Relaxed point defects in GeSe (Pnma)

Each is one defect in a periodic cell, named by the atoms that it adds and removes. Nearby atoms may have rearranged, and its site needn't be the most stable one. Unless it was free, the lattice is the bulk crystal's, which may come from another functional.

One Se vacancy (Ge32Se31), relaxed in r2SCAN+D4:
63
Lattice="0 7.5796 9.1863 0 0 -18.3726 -11.0085 -15.1593 -9.1863" pbc="T T T"
Se -9.36 -12.313 -25.312
Ge -9.607 -10.408 -22.422
Se -9.36 -12.313 -20.725
Se -9.336 -8.525 -20.714
Ge -6.858 -8.52 -20.095
Se -7.129 -6.632 -18.397
Se -3.804 -4.818 -18.177
Ge -9.608 -10.424 -17.825
Ge -9.623 -6.632 -17.824
Ge -4.091 -2.848 -16.59
Se -9.377 -12.34 -16.137
Se -9.36 -8.531 -16.126
Ge -6.863 -8.52 -15.54
Ge -6.863 -4.744 -15.54
Ge -1.346 -0.99 -14.302
Se -7.143 -6.632 -13.832
Se -7.124 -2.839 -13.837
Se -3.839 -4.745 -13.691
Se -3.828 -0.958 -13.712
Ge -9.607 -10.436 -13.236
Ge -9.621 -6.632 -13.237
Ge -4.061 -2.823 -11.993
Ge -4.094 0.947 -12.014
Se -9.336 -12.319 -11.528
Se -9.36 -8.531 -11.539
Se -1.621 0.947 -11.41
Ge -6.873 -8.537 -10.953
Ge -6.873 -4.727 -10.953
Ge -1.353 -0.933 -9.686
Ge -1.353 2.828 -9.686
Se -7.098 -6.632 -9.261
Se -7.118 -2.847 -9.228
Se -3.838 -4.728 -9.114
Se -3.804 -0.867 -8.99
Ge -9.581 -6.632 -8.675
Ge -9.608 -10.421 -8.639
Ge -4.091 -2.836 -7.404
Ge -3.864 0.947 -7.161
Se -9.377 -8.504 -6.951
Se -1.618 4.654 -6.819
Ge -6.883 -8.524 -6.349
Ge -6.883 -4.74 -6.349
Ge -1.535 -0.584 -5.455
Ge -1.535 2.479 -5.455
Se -7.124 -2.845 -4.651
Se -7.084 -6.632 -4.639
Se -3.828 -4.726 -4.526
Se -3.839 -0.94 -4.505
Ge -9.567 -6.632 -4.05
Ge -4.061 -2.862 -2.806
Ge -4.112 0.947 -2.802
Se -1.624 0.947 -2.209
Se -1.593 4.749 -2.206
Ge -6.858 -4.745 -1.722
Ge -1.356 -0.944 -0.509
Ge -1.356 2.839 -0.509
Se -7.118 -2.838 -0.041
Se -3.838 -0.957 0.073
Ge -4.096 0.947 1.769
Se -1.615 0.947 2.387
Se -1.618 4.82 2.367
Ge -1.346 2.885 4.07
Se -1.593 4.725 6.98
